Relaxed surfaces of KBiCaCl6 (P21)

Miller indices refer to the conventional cell with roughly a = 7.3 Å, b = 7.5 Å, c = 12.7 Å, beta = 124.8°. A slab's termination, or an adsorbate's site, needn't be the most stable one. Unless it was free, the lattice is the bulk crystal's, which may come from another functional.

A (001) slab (2 Bi, 2 Ca, 12 Cl and 2 K atoms), relaxed in r2SCAN:
18
Lattice="7.1709 0 0 0 7.4601 0 0 0 25.9157" pbc="T T F"
Cl 6.166 3.961 7.668
Cl 4.276 1.351 9.717
Cl 3.116 5.075 9.748
Bi 5.462 3.775 10.013
Ca 2.03 0.031 10.383
Cl 0.509 2.22 10.879
Cl 6.946 6.003 10.882
Cl 2.688 7.266 12.927
K 5.701 0.556 12.958
Cl 4.708 3.536 12.989
K 1.695 4.286 12.957
Cl 0.451 2.273 15.034
Cl 6.888 5.95 15.037
Ca 5.366 3.761 15.532
Bi 1.934 0.045 15.903
Cl 4.281 1.345 16.168
Cl 3.12 5.081 16.199
Cl 1.231 0.231 18.247

A (001) slab (2 Bi, 2 Ca, 12 Cl and 2 K atoms), relaxed in r2SCAN with the first 8 atoms held:
18
Lattice="7.1709 0 0 0 7.4601 0 0 0 24.0315" pbc="T T F"
Cl 0.472 2.228 9.782
Cl 6.908 5.962 9.779
Bi 1.935 0.021 10.553
Ca 5.463 3.764 10.564
Cl 4.264 1.306 10.898
Cl 3.1 5.073 10.907
Cl 1.06 0.28 13
Cl 6.562 4.01 13.03
Cl 2.471 7.33 7.812
Cl 4.925 3.605 7.895
K 5.453 0.587 8.066
K 1.964 4.272 8.072
Cl 4.449 1.532 15.166
Cl 3.621 5.273 15.213
Ca 2.152 0.095 15.414
Bi 5.885 3.816 15.483
Cl 0.834 2.32 16.269
Cl 0.07 6.005 16.297

A (100) slab (4 Bi, 4 Ca, 24 Cl and 4 K atoms), relaxed in r2SCAN with the first 14 atoms held:
36
Lattice="7.4601 0 0 0 12.4933 0 0 0 27.4597" pbc="T T F"
Cl 3.583 1.693 11.675
Cl 5.073 5.157 11.967
Cl 5.958 11.331 12.342
K 0.56 1.182 12.355
Cl 1.306 4.503 12.929
Cl 2.232 10.926 12.954
Ca 3.764 3.558 13.741
Ca 0.034 9.469 13.719
Cl 5.962 2.101 14.505
Cl 5.037 8.525 14.53
Cl 2.228 1.696 15.118
K 4.29 11.845 15.105
Cl 1.343 7.87 15.493
Cl 7.313 11.335 15.785
Cl 5.288 0.04 8.706
K 3.726 2.637 8.744
Cl 5.83 6.613 8.959
Cl 2.251 5.424 9.071
Cl 3.565 9.32 9.175
Cl 1.675 0.083 9.284
Cl 7.001 3.017 9.693
Bi 3.72 11.642 10.503
Bi 0.018 5.342 10.59
Ca 3.64 7.139 10.595
Cl 1.15 7.82 11.676
Cl 4.88 5.207 15.784
Ca 7.37 5.888 16.864
Bi 3.748 7.685 16.869
Bi 7.45 1.385 16.956
Cl 3.271 10.01 17.766
Cl 5.405 0.451 18.176
Cl 7.295 3.707 18.285
Cl 5.981 7.603 18.388
Cl 2.1 6.414 18.5
K 7.456 10.39 18.716
Cl 1.558 0.494 18.754

A (11-1) slab (4 Bi, 4 Ca, 24 Cl and 4 K atoms), relaxed in r2SCAN with the first 9 atoms held:
36
Lattice="10.3477 0 0 -0.1564 10.3861 0 0 0 25.9174" pbc="T T F"
Cl 8.847 0.13 11.296
Cl 9.859 7.29 12.949
Cl 9.845 3.376 13.019
Cl 3.366 8.411 12.968
Cl 3.369 2.252 13.114
K 7.248 5.343 13.282
K 1.879 5.339 13.486
Cl 6.888 8.447 14.739
Cl 6.838 2.287 14.834
Cl 4.29 3.254 7.732
Cl 4.436 7.204 7.779
Cl 8.396 2.156 7.947
K 1.95 5.167 8.034
K 6.66 4.991 8.22
Cl 1.445 8.313 9.421
Cl 9.524 5.407 9.475
Cl 1.399 2.177 9.639
Cl 4.979 0.027 9.8
Ca 4.06 2.55 10.23
Bi 4.048 7.957 10.244
Bi 9.184 2.544 10.323
Ca 9.346 7.981 10.533
Cl 6.686 7.236 10.658
Cl 3.403 5.219 10.808
Cl 6.584 3.334 10.97
Cl 4.665 5.383 15.015
Ca 4.254 8.112 15.392
Cl 10.296 0.166 15.519
Bi 4.231 2.636 15.463
Ca 9.481 2.7 15.523
Bi 9.403 8.004 15.858
Cl 8.756 5.238 16.104
Cl 1.73 3.396 16.167
Cl 1.748 7.336 16.198
Cl 3.979 0.205 16.438
Cl 8.735 8.392 18.209

A (11-2) slab (6 Bi, 6 Ca, 36 Cl and 6 K atoms), relaxed in r2SCAN with the first 29 atoms held:
54
Lattice="10.3477 0 0 -5.1258 11.6739 0 0 0 31.0978" pbc="T T F"
Bi 4.209 0.741 11.992
Ca 9.432 0.736 11.958
Cl 3.369 6.077 12.379
Cl 4.647 9.728 12.643
Cl 6.814 0.272 12.767
Cl -1.508 10.118 13.59
Cl 6.838 6.87 13.905
Cl 3.522 2.222 14.12
Bi 4.298 7.537 14.449
Ca -0.906 7.551 14.498
Cl -0.333 1.209 14.599
Cl 1.68 8.469 14.568
Cl 0.033 5.073 15.071
Cl 7.044 3.039 15.692
K 2.279 11.284 15.76
K -3.09 11.371 15.944
Cl 3.878 5.731 16.287
Cl 4.875 9.404 16.395
Bi -0.76 3.103 16.591
Ca 4.462 3.098 16.557
Cl -1.6 8.438 16.978
Cl 4.803 0.415 17.242
Cl 1.845 2.633 17.366
Cl 8.996 0.806 18.189
Cl 1.869 9.232 18.504
Cl -1.448 4.583 18.719
Bi -0.672 9.899 19.048
Ca 4.472 9.912 19.097
Cl -3.29 10.831 19.167
Cl 1.685 4.687 9.437
Cl 4.313 7.878 9.351
Cl 9.055 1.999 9.476
Cl 7.043 5.62 9.563
Ca 4.267 5.348 9.967
Cl -0.503 10.578 10.118
Bi -0.963 4.522 10.253
Cl 4.976 2.747 10.44
K -3.19 8.81 10.819
Cl 1.635 0.624 11.134
K 1.886 8.77 11.126
Cl -0.587 6.895 11.753
Cl -1.532 3.496 12.471
Cl 5.804 7.273 18.807
Cl 4.965 3.756 19.307
K 2.403 2.068 20.406
K 7.389 2.222 20.542
Cl 2.157 5.535 20.583
Bi 4.851 6.114 20.771
Cl 5.024 0.114 20.876
Ca -0.518 5.422 21.048
Cl -0.965 8.09 20.988
Cl 4.298 8.649 21.538
Cl -0.221 2.944 21.858
Cl 7.158 5.262 21.949
